Relaxed structures from a DFT study of MoO2Cl2 adsorbed on W(110), with half a layer of O in threefold hollows (2×1)

They can include metastable forms and reference structures, such as a clean host or a free molecule. Learned potentials proposed many of the starting structures, and made any amorphous part.

A slab (Cl2MoO10W64), relaxed in r2SCAN+rVV10 with the first 32 atoms held:
77
Lattice="10.9511 0 0 -3.6504 10.3248 0 0 0 29" pbc="T T F"
W 0.913 1.291 5
W 3.65 1.291 5
W 6.388 1.291 5
W 9.126 1.291 5
W 0 3.872 5
W 2.738 3.872 5
W 5.476 3.872 5
W 8.213 3.872 5
W -0.913 6.453 5
W 1.825 6.453 5
W 4.563 6.453 5
W 7.301 6.453 5
W -1.825 9.034 5
W 0.913 9.034 5
W 3.65 9.034 5
W 6.388 9.034 5
W 0 0 7.235
W 2.738 0 7.235
W 5.476 0 7.235
W 8.213 0 7.235
W -0.913 2.581 7.235
W 1.825 2.581 7.235
W 4.563 2.581 7.235
W 7.301 2.581 7.235
W -1.825 5.162 7.235
W 0.913 5.162 7.235
W 3.65 5.162 7.235
W 6.388 5.162 7.235
W -2.738 7.744 7.235
W 0 7.744 7.235
W 2.738 7.744 7.235
W 5.476 7.744 7.235
W 0.891 1.31 9.515
W 3.631 1.299 9.457
W 6.376 1.292 9.503
W 9.116 1.301 9.481
W -0.004 3.884 9.502
W 2.722 3.884 9.454
W 5.465 3.872 9.487
W 8.196 3.858 9.45
W -0.906 6.489 9.473
W 1.813 6.471 9.453
W 4.555 6.46 9.494
W 7.282 6.47 9.467
W -1.843 9.05 9.51
W 3.637 9.044 9.5
W 6.371 9.045 9.465
W 0.893 9.054 9.466
W 4.464 2.685 11.647
W 9.058 5.219 11.551
W 5.363 0.092 11.677
W 10.849 0.051 11.676
W 1.841 2.555 11.704
W 7.291 2.554 11.718
W 0.939 5.134 11.704
W 6.379 5.152 11.72
W 3.569 5.262 11.651
W -0.01 7.707 11.712
W 5.449 7.744 11.706
W 2.618 7.824 11.67
W 8.069 7.821 11.724
W -0.911 10.279 11.721
W 4.569 10.305 11.719
W 9.925 2.655 11.798
O 1.329 0.903 12.852
O 6.798 0.894 12.861
O 0.529 3.513 12.896
O 5.919 3.474 12.87
O 4.986 6.102 12.86
O -1.372 8.656 12.886
O 4.035 8.66 12.854
O -0.469 6.006 12.951
O 7.941 6.029 13.053
O 9.009 3.042 13.728
Mo 9.222 4.763 14.153
Cl -0.033 4.894 15.656
Cl 7.608 5.036 15.714

A slab (Cl2MoO10W64), relaxed in r2SCAN+rVV10 with the first 32 atoms held:
77
Lattice="10.9511 0 0 -3.6504 10.3248 0 0 0 29" pbc="T T F"
W 0.913 1.291 5
W 3.65 1.291 5
W 6.388 1.291 5
W 9.126 1.291 5
W 0 3.872 5
W 2.738 3.872 5
W 5.476 3.872 5
W 8.213 3.872 5
W -0.913 6.453 5
W 1.825 6.453 5
W 4.563 6.453 5
W 7.301 6.453 5
W -1.825 9.034 5
W 0.913 9.034 5
W 3.65 9.034 5
W 6.388 9.034 5
W 0 0 7.235
W 2.738 0 7.235
W 5.476 0 7.235
W 8.213 0 7.235
W -0.913 2.581 7.235
W 1.825 2.581 7.235
W 4.563 2.581 7.235
W 7.301 2.581 7.235
W -1.825 5.162 7.235
W 0.913 5.162 7.235
W 3.65 5.162 7.235
W 6.388 5.162 7.235
W -2.738 7.744 7.235
W 0 7.744 7.235
W 2.738 7.744 7.235
W 5.476 7.744 7.235
W 0.899 1.3 9.5
W 3.633 1.301 9.465
W 6.371 1.306 9.51
W 9.107 1.31 9.466
W -0.012 3.873 9.503
W 2.728 3.883 9.481
W 5.454 3.891 9.515
W 8.194 3.881 9.457
W 1.808 6.439 9.45
W -0.923 6.454 9.487
W 4.559 6.465 9.502
W 7.285 6.466 9.454
W -1.834 9.041 9.495
W 0.894 9.052 9.467
W 3.657 9.07 9.473
W 6.376 9.052 9.453
W 9.027 5.266 11.647
W 2.67 7.801 11.551
W 2.711 0 11.705
W 5.331 0.077 11.724
W 10.831 0.08 11.67
W 7.303 2.535 11.72
W 1.831 2.562 11.719
W 4.461 2.632 11.676
W 9.926 2.673 11.676
W 0.903 5.136 11.719
W 6.405 5.136 11.704
W -0.009 7.733 11.72
W 5.502 7.715 11.704
W 8.132 7.843 11.651
W 4.553 10.287 11.713
W 3.537 5.236 11.798
O 1.297 0.917 12.854
O 6.842 0.912 12.886
O 0.41 3.476 12.861
O 5.892 3.484 12.852
O -0.47 6.055 12.87
O 5.091 6.094 12.896
O -1.403 8.683 12.86
O 4.094 8.588 12.951
O 1.553 8.611 13.053
O 2.615 5.623 13.725
Mo 2.833 7.344 14.152
Cl 4.529 7.469 15.657
Cl 1.222 7.621 15.715

A slab (Cl2MoO10W64), relaxed in r2SCAN+rVV10 with the first 32 atoms held:
77
Lattice="10.9511 0 0 -3.6504 10.3248 0 0 0 29" pbc="T T F"
W 0.913 1.291 5
W 3.65 1.291 5
W 6.388 1.291 5
W 9.126 1.291 5
W 0 3.872 5
W 2.738 3.872 5
W 5.476 3.872 5
W 8.213 3.872 5
W -0.913 6.453 5
W 1.825 6.453 5
W 4.563 6.453 5
W 7.301 6.453 5
W -1.825 9.034 5
W 0.913 9.034 5
W 3.65 9.034 5
W 6.388 9.034 5
W 0 0 7.235
W 2.738 0 7.235
W 5.476 0 7.235
W 8.213 0 7.235
W -0.913 2.581 7.235
W 1.825 2.581 7.235
W 4.563 2.581 7.235
W 7.301 2.581 7.235
W -1.825 5.162 7.235
W 0.913 5.162 7.235
W 3.65 5.162 7.235
W 6.388 5.162 7.235
W -2.738 7.744 7.235
W 0 7.744 7.235
W 2.738 7.744 7.235
W 5.476 7.744 7.235
W 2.714 3.87 9.449
W 0.901 1.298 9.501
W 3.638 1.302 9.468
W 6.377 1.301 9.508
W 9.106 1.303 9.459
W -0.013 3.878 9.488
W 5.467 3.882 9.5
W 8.198 3.884 9.458
W -0.923 6.462 9.493
W 1.812 6.467 9.481
W 4.559 6.477 9.497
W 7.283 6.465 9.455
W -1.839 9.047 9.499
W 0.895 9.045 9.462
W 3.638 9.052 9.501
W 6.37 9.056 9.462
W 3.57 5.174 11.638
W 5.381 0.049 11.674
W 10.841 0.096 11.673
W 1.829 2.561 11.71
W 7.327 2.554 11.718
W 4.474 2.694 11.687
W 9.945 2.678 11.652
W 0.899 5.149 11.726
W 6.413 5.135 11.71
W 9.037 5.266 11.655
W 5.471 7.713 11.7
W -0.042 7.755 11.697
W 2.578 7.842 11.712
W 8.097 7.826 11.67
W -0.901 10.318 11.721
W 4.568 10.279 11.72
O 6.795 0.906 12.847
O 1.321 0.914 12.851
O 0.449 3.476 12.872
O 5.938 3.485 12.873
O -0.491 6.11 12.857
O 5.036 6.062 12.931
O -1.447 8.677 12.855
O 4.109 8.655 12.882
O 2.426 6.145 13.024
Mo 3.773 5.449 14.489
O 3.552 3.856 14.896
Cl 5.598 6.053 15.739
Cl 2.35 6.602 15.847

A slab (Cl2MoO10W64), relaxed in r2SCAN+rVV10 with the first 32 atoms held:
77
Lattice="10.9511 0 0 -3.6504 10.3248 0 0 0 29" pbc="T T F"
W 0.913 1.291 5
W 3.65 1.291 5
W 6.388 1.291 5
W 9.126 1.291 5
W 0 3.872 5
W 2.738 3.872 5
W 5.476 3.872 5
W 8.213 3.872 5
W -0.913 6.453 5
W 1.825 6.453 5
W 4.563 6.453 5
W 7.301 6.453 5
W -1.825 9.034 5
W 0.913 9.034 5
W 3.65 9.034 5
W 6.388 9.034 5
W 0 0 7.235
W 2.738 0 7.235
W 5.476 0 7.235
W 8.213 0 7.235
W -0.913 2.581 7.235
W 1.825 2.581 7.235
W 4.563 2.581 7.235
W 7.301 2.581 7.235
W -1.825 5.162 7.235
W 0.913 5.162 7.235
W 3.65 5.162 7.235
W 6.388 5.162 7.235
W -2.738 7.744 7.235
W 0 7.744 7.235
W 2.738 7.744 7.235
W 5.476 7.744 7.235
W 0.899 1.303 9.502
W 3.64 1.312 9.467
W 6.383 1.298 9.504
W 9.107 1.301 9.455
W -0.023 3.885 9.497
W 2.713 3.875 9.458
W 5.458 3.861 9.452
W 8.203 3.882 9.454
W -0.929 6.468 9.514
W 1.811 6.463 9.485
W 4.543 6.473 9.498
W 7.308 6.476 9.456
W 3.639 9.047 9.502
W 6.378 9.043 9.471
W -1.833 9.054 9.503
W 0.9 9.056 9.457
W 6.356 5.116 11.537
W 9.938 2.671 11.65
W 5.39 0.056 11.668
W 10.851 0.083 11.664
W 1.859 2.559 11.722
W 7.313 2.557 11.703
W 4.47 2.704 11.665
W 0.905 5.159 11.741
W 3.584 5.169 11.667
W 5.467 7.73 11.696
W -0.054 7.762 11.674
W 2.573 7.823 11.713
W -0.898 10.314 11.711
W 4.569 10.288 11.715
W 9.006 5.194 11.777
W 8.072 7.792 11.776
O 1.313 0.906 12.845
O 6.799 0.907 12.851
O 0.465 3.46 12.865
O 5.1 6.01 12.929
O 2.347 6.122 12.904
O -0.429 6.177 12.87
O -1.366 8.726 12.875
O 4.116 8.655 12.87
O 6.038 3.544 13.004
Cl 8.676 4.435 14.311
Mo 6.384 5.162 14.335
Cl 7.3 7.434 14.276
O 5.544 4.82 15.727

A slab (Cl2MoO10W64), relaxed in r2SCAN+rVV10 with the first 32 atoms held:
77
Lattice="10.9511 0 0 -3.6504 10.3248 0 0 0 29" pbc="T T F"
W 0.913 1.291 5
W 3.65 1.291 5
W 6.388 1.291 5
W 9.126 1.291 5
W 0 3.872 5
W 2.738 3.872 5
W 5.476 3.872 5
W 8.213 3.872 5
W -0.913 6.453 5
W 1.825 6.453 5
W 4.563 6.453 5
W 7.301 6.453 5
W -1.825 9.034 5
W 0.913 9.034 5
W 3.65 9.034 5
W 6.388 9.034 5
W 0 0 7.235
W 2.738 0 7.235
W 5.476 0 7.235
W 8.213 0 7.235
W -0.913 2.581 7.235
W 1.825 2.581 7.235
W 4.563 2.581 7.235
W 7.301 2.581 7.235
W -1.825 5.162 7.235
W 0.913 5.162 7.235
W 3.65 5.162 7.235
W 6.388 5.162 7.235
W -2.738 7.744 7.235
W 0 7.744 7.235
W 2.738 7.744 7.235
W 5.476 7.744 7.235
W 3.638 1.304 9.439
W 2.723 3.881 9.436
W 1.803 6.447 9.423
W 0.9 9.047 9.444
W 0.92 1.319 9.466
W 6.381 1.297 9.491
W 9.116 1.306 9.474
W -0.024 3.884 9.509
W 5.464 3.878 9.488
W 8.191 3.887 9.478
W -0.937 6.465 9.521
W 4.555 6.454 9.491
W 7.28 6.471 9.523
W -1.832 9.05 9.508
W 3.644 9.03 9.483
W 6.368 9.019 9.482
W 10.89 0.035 11.621
W 5.394 0.112 11.641
W 4.465 2.675 11.642
W 3.553 5.259 11.627
W 2.63 7.817 11.608
W 8.189 0.025 11.717
W 1.833 2.527 11.681
W 7.272 2.597 11.708
W 9.908 2.674 11.723
W 0.947 5.113 11.687
W 9.075 5.168 11.732
W 0.037 7.707 11.687
W -0.875 10.299 11.686
W 6.372 5.19 11.763
W 8.133 7.89 11.836
W 5.464 7.777 11.88
O 3.885 8.712 12.835
O 1.434 0.904 12.878
O 6.799 0.97 12.856
O 0.469 3.478 12.863
O 5.872 3.479 12.866
O 4.868 6.013 12.888
O -0.375 6.064 12.855
O -1.222 8.681 12.913
O 9.686 0.718 13.16
Cl 7.869 5.925 13.717
O 5.849 8.109 14.05
Mo 6.984 9.4 13.97
Cl -2.555 9.518 15.728

A slab (Cl2MoO10W64), relaxed in rev-vdW-DF2 with the first 32 atoms held:
77
Lattice="10.9873 0 0 -3.6624 10.3589 0 0 0 29.0957" pbc="T T F"
W 0.916 1.295 5.017
W 3.662 1.295 5.017
W 6.409 1.295 5.017
W 9.156 1.295 5.017
W 0 3.885 5.017
W 2.747 3.885 5.017
W 5.494 3.885 5.017
W 8.24 3.885 5.017
W -0.916 6.474 5.017
W 1.831 6.474 5.017
W 4.578 6.474 5.017
W 7.325 6.474 5.017
W -1.831 9.064 5.017
W 0.916 9.064 5.017
W 3.662 9.064 5.017
W 6.409 9.064 5.017
W 0 0 7.259
W 2.747 0 7.259
W 5.494 0 7.259
W 8.24 0 7.259
W -0.916 2.59 7.259
W 1.831 2.59 7.259
W 4.578 2.59 7.259
W 7.325 2.59 7.259
W -1.831 5.179 7.259
W 0.916 5.179 7.259
W 3.662 5.179 7.259
W 6.409 5.179 7.259
W -2.747 7.77 7.259
W 0 7.77 7.259
W 2.747 7.77 7.259
W 5.494 7.77 7.259
W 0.892 1.314 9.545
W 3.641 1.305 9.485
W 6.396 1.296 9.532
W 9.146 1.307 9.511
W -0.006 3.896 9.531
W 2.73 3.899 9.482
W 5.483 3.886 9.516
W 8.222 3.871 9.478
W -0.909 6.511 9.498
W 1.819 6.494 9.481
W 4.57 6.48 9.524
W 7.308 6.494 9.496
W -1.851 9.08 9.539
W 0.895 9.086 9.495
W 3.649 9.073 9.53
W 6.391 9.076 9.495
W 9.092 5.239 11.585
W 5.374 0.097 11.712
W 10.879 0.059 11.716
W 1.843 2.566 11.735
W 7.305 2.566 11.748
W 4.473 2.7 11.684
W 0.939 5.155 11.735
W 3.574 5.287 11.687
W -0.019 7.734 11.742
W 5.461 7.773 11.739
W 2.621 7.858 11.707
W 9.953 2.668 11.839
W 6.397 5.175 11.755
W 8.089 7.849 11.764
W -0.92 10.316 11.752
W 4.576 10.344 11.754
O 1.339 0.909 12.898
O 6.817 0.904 12.906
O 0.538 3.529 12.939
O 5.933 3.491 12.913
O 4.999 6.122 12.906
O -1.375 8.69 12.93
O 4.049 8.692 12.9
O -0.464 6.034 12.998
O 7.965 6.05 13.092
O 9.046 3.066 13.774
Mo 9.269 4.796 14.21
Cl -0.008 4.904 15.709
Cl 7.664 5.087 15.785

A slab (Cl2MoO10W64), relaxed in vdW-DF2 with the first 32 atoms held:
77
Lattice="11.2424 0 0 -3.7475 10.5994 0 0 0 29.7714" pbc="T T F"
W 0.937 1.325 5.133
W 3.747 1.325 5.133
W 6.558 1.325 5.133
W 9.369 1.325 5.133
W 0 3.975 5.133
W 2.811 3.975 5.133
W 5.622 3.975 5.133
W 8.431 3.975 5.133
W -0.937 6.625 5.133
W 1.873 6.625 5.133
W 4.684 6.625 5.133
W 7.495 6.625 5.133
W -1.874 9.274 5.133
W 0.937 9.274 5.133
W 3.747 9.274 5.133
W 6.558 9.274 5.133
W 0 0 7.428
W 2.811 0 7.428
W 5.622 0 7.428
W 8.431 0 7.428
W -0.937 2.65 7.428
W 1.873 2.65 7.428
W 4.684 2.65 7.428
W 7.495 2.65 7.428
W -1.874 5.299 7.428
W 0.937 5.299 7.428
W 3.747 5.299 7.428
W 6.558 5.299 7.428
W -2.811 7.95 7.428
W 0 7.95 7.428
W 2.811 7.95 7.428
W 5.622 7.95 7.428
W 3.727 1.343 9.705
W 9.356 1.337 9.72
W 2.794 3.99 9.708
W 5.614 3.984 9.746
W 8.41 3.974 9.699
W 1.853 6.638 9.705
W 4.676 6.635 9.744
W 7.484 6.643 9.733
W 0.919 9.297 9.71
W 6.54 9.288 9.709
W 0.93 1.336 9.761
W 6.549 1.335 9.755
W -0.011 3.988 9.755
W -0.946 6.644 9.765
W -1.883 9.296 9.753
W 3.736 9.287 9.753
W 11.135 0.044 11.988
W 5.495 0.108 11.978
W 1.908 2.617 12.026
W 7.515 2.62 12.026
W 4.572 2.748 11.963
W 10.196 2.776 11.988
W 0.981 5.273 12.025
W 6.546 5.271 12.025
W 9.27 5.298 11.957
W 3.631 5.412 11.964
W 0.017 7.924 12.005
W 2.676 8.039 11.983
W 5.586 7.951 12.001
W 8.239 8.065 12.021
W -0.917 10.553 12.027
W 4.711 10.584 12.032
O 1.353 0.925 13.167
O 6.983 0.927 13.176
O 0.473 3.57 13.192
O 6.072 3.559 13.192
O 5.117 6.251 13.174
O -1.381 8.892 13.206
O 4.143 8.895 13.18
O -0.438 6.236 13.27
O 8.21 6.401 13.412
Mo -1.673 6.12 15.009
O 9.45 4.55 15.618
Cl 0.189 7.104 16.044
Cl 8.068 7.431 16.224

A slab (Cl2MoO10W64), relaxed in rev-vdW-DF2 with the first 32 atoms held:
77
Lattice="10.9873 0 0 -3.6624 10.3589 0 0 0 29.0957" pbc="T T F"
W 0.916 1.295 5.017
W 3.662 1.295 5.017
W 6.409 1.295 5.017
W 9.156 1.295 5.017
W 0 3.885 5.017
W 2.747 3.885 5.017
W 5.494 3.885 5.017
W 8.24 3.885 5.017
W -0.916 6.474 5.017
W 1.831 6.474 5.017
W 4.578 6.474 5.017
W 7.325 6.474 5.017
W -1.831 9.064 5.017
W 0.916 9.064 5.017
W 3.662 9.064 5.017
W 6.409 9.064 5.017
W 0 0 7.259
W 2.747 0 7.259
W 5.494 0 7.259
W 8.24 0 7.259
W -0.916 2.59 7.259
W 1.831 2.59 7.259
W 4.578 2.59 7.259
W 7.325 2.59 7.259
W -1.831 5.179 7.259
W 0.916 5.179 7.259
W 3.662 5.179 7.259
W 6.409 5.179 7.259
W -2.747 7.77 7.259
W 0 7.77 7.259
W 2.747 7.77 7.259
W 5.494 7.77 7.259
W 0.921 1.323 9.494
W 3.65 1.31 9.467
W 6.404 1.301 9.521
W 9.147 1.311 9.503
W -0.027 3.898 9.538
W 2.731 3.896 9.463
W 5.483 3.891 9.518
W 8.216 3.9 9.505
W -0.942 6.488 9.549
W 1.808 6.471 9.451
W 4.572 6.476 9.521
W 6.388 9.049 9.516
W -1.842 9.081 9.539
W 0.901 9.079 9.472
W 3.657 9.06 9.513
W 7.305 6.494 9.553
W 2.633 7.849 11.643
W 10.926 0.041 11.662
W 5.403 0.118 11.676
W 1.834 2.54 11.711
W 7.294 2.607 11.743
W 4.476 2.691 11.678
W 0.946 5.135 11.719
W 3.558 5.28 11.661
W 0.029 7.736 11.718
W -0.883 10.334 11.719
W 8.214 0.033 11.755
W 9.94 2.691 11.758
W 6.386 5.21 11.798
W 9.103 5.19 11.764
W 5.479 7.803 11.926
W 8.158 7.913 11.877
O 1.446 0.916 12.921
O 6.815 0.973 12.901
O 0.474 3.494 12.905
O 5.89 3.494 12.911
O 4.878 6.029 12.934
O -0.373 6.088 12.899
O 3.896 8.747 12.88
O -1.223 8.716 12.959
O 9.713 0.692 13.225
Cl 7.897 5.941 13.758
Mo 7 9.415 14.02
O 5.858 8.112 14.098
Cl -2.562 9.524 15.774

A slab (Cl2MoO10W64), relaxed in vdW-DF2 with the first 32 atoms held:
77
Lattice="11.2424 0 0 -3.7475 10.5994 0 0 0 29.7714" pbc="T T F"
W 0.937 1.325 5.133
W 3.747 1.325 5.133
W 6.558 1.325 5.133
W 9.369 1.325 5.133
W 0 3.975 5.133
W 2.811 3.975 5.133
W 5.622 3.975 5.133
W 8.431 3.975 5.133
W -0.937 6.625 5.133
W 1.873 6.625 5.133
W 4.684 6.625 5.133
W 7.495 6.625 5.133
W -1.874 9.274 5.133
W 0.937 9.274 5.133
W 3.747 9.274 5.133
W 6.558 9.274 5.133
W 0 0 7.428
W 2.811 0 7.428
W 5.622 0 7.428
W 8.431 0 7.428
W -0.937 2.65 7.428
W 1.873 2.65 7.428
W 4.684 2.65 7.428
W 7.495 2.65 7.428
W -1.874 5.299 7.428
W 0.937 5.299 7.428
W 3.747 5.299 7.428
W 6.558 5.299 7.428
W -2.811 7.95 7.428
W 0 7.95 7.428
W 2.811 7.95 7.428
W 5.622 7.95 7.428
W 3.731 1.341 9.691
W 6.551 1.332 9.747
W 9.356 1.347 9.729
W 0.942 1.357 9.729
W 2.797 3.997 9.696
W 5.608 3.982 9.743
W 8.412 3.988 9.73
W 1.853 6.631 9.69
W 4.684 6.628 9.748
W 0.92 9.292 9.698
W 3.732 9.283 9.73
W 6.54 9.261 9.696
W -0.025 3.996 9.769
W -0.963 6.639 9.786
W 7.497 6.637 9.762
W -1.883 9.289 9.767
W 11.154 -0.001 11.909
W 2.681 8.056 11.929
W 8.418 0.003 12.021
W 5.52 0.12 11.959
W 1.878 2.584 12
W 7.454 2.659 12.016
W 4.551 2.752 11.955
W 0.981 5.239 12.009
W 3.627 5.407 11.965
W 0.039 7.91 12.004
W 5.584 7.952 12.012
W -0.89 10.565 12
W 10.127 2.746 12.056
W 6.556 5.311 12.05
W 9.291 5.291 12.058
W 8.287 8.126 12.165
O 1.448 0.901 13.218
O 6.979 0.967 13.184
O 0.493 3.568 13.199
O 6.008 3.565 13.19
O -0.395 6.221 13.173
O 5.053 6.253 13.172
O -1.27 8.905 13.235
O 4.144 8.877 13.162
O 9.996 0.908 13.411
Cl 8.061 6.121 14.133
Mo 7.42 10.1 14.6
O 6.173 9.092 15.147
Cl -2.147 10.253 16.186
